Relaxed surfaces of HfNi2Si2 (I4/mmm)

Miller indices refer to the conventional cell with roughly a = 3.7 Å, c = 9.6 Å. A slab's termination, or an adsorbate's site, needn't be the most stable one. Unless it was free, the lattice is the bulk crystal's, which may come from another functional.

A (001) slab with C added as an adsorbate (CHf8Ni16Si16), relaxed in RPBE with the first 22 atoms held:
41
Lattice="7.5688 0 0 0 7.5688 0 0 0 24.7458" pbc="T T F"
Hf 0 0 6.691
Hf 3.784 0 6.691
Si 1.892 1.889 7.282
Si 5.677 1.889 7.282
Si 1.892 5.68 7.282
Si 5.677 5.68 7.282
Ni 0 1.902 8.632
Ni 3.784 1.902 8.632
Ni 0 5.667 8.632
Ni 3.784 5.667 8.632
Ni 1.892 3.784 8.651
Ni 5.677 3.784 8.651
Ni 1.892 0 8.791
Ni 5.677 0 8.791
Si 0 0 9.964
Si 3.784 0 9.964
Si 0 3.784 9.959
Si 3.784 3.784 9.959
Hf 1.892 1.899 11.123
Hf 5.677 1.899 11.123
Hf 1.892 5.67 11.123
Hf 5.677 5.67 11.123
Si 3.813 3.781 12.293
Si 7.541 3.781 12.293
Si 3.793 7.562 12.289
Si 7.56 7.562 12.289
Ni 1.892 7.561 13.428
Ni 5.677 0.015 13.477
Ni 1.892 3.781 13.537
Ni 3.81 1.892 13.614
Ni 7.543 1.893 13.615
Ni 3.806 5.669 13.607
Ni 7.547 5.669 13.608
Ni 5.677 3.775 13.653
Si 1.893 1.932 14.874
Si 1.892 5.579 14.914
Si 5.677 1.869 15.014
Si 5.676 5.699 14.991
Hf 0.092 7.519 15.694
Hf 3.693 7.519 15.694
C 1.893 6.63 16.43

A (001) slab with C added as an adsorbate (CHf8Ni16Si16), relaxed in RPBE with the first 22 atoms held:
41
Lattice="7.5688 0 0 0 7.5688 0 0 0 24.7458" pbc="T T F"
Hf 0 0 6.691
Hf 3.784 0 6.691
Si 1.892 1.889 7.282
Si 5.677 1.889 7.282
Si 1.892 5.68 7.282
Si 5.677 5.68 7.282
Ni 0 1.902 8.632
Ni 3.784 1.902 8.632
Ni 0 5.667 8.632
Ni 3.784 5.667 8.632
Ni 1.892 3.784 8.651
Ni 5.677 3.784 8.651
Ni 1.892 0 8.791
Ni 5.677 0 8.791
Si 0 0 9.964
Si 3.784 0 9.964
Si 0 3.784 9.959
Si 3.784 3.784 9.959
Hf 1.892 1.899 11.123
Hf 5.677 1.899 11.123
Hf 1.892 5.67 11.123
Hf 5.677 5.67 11.123
Si 0.009 0 12.285
Si 3.775 0 12.285
Si 0.028 3.784 12.292
Si 3.757 3.784 12.292
Ni 5.677 0 13.432
Ni 1.892 0 13.455
Ni 5.677 3.784 13.534
Ni 3.806 1.904 13.634
Ni 7.547 1.904 13.634
Ni 3.806 5.665 13.634
Ni 7.547 5.665 13.634
Ni 1.892 3.784 13.652
Si 1.892 1.797 14.915
Si 1.892 5.771 14.915
Si 5.677 2.039 14.964
Si 5.677 5.529 14.964
Hf 4.018 0 15.575
Hf 7.335 0 15.575
C 1.892 0 15.862
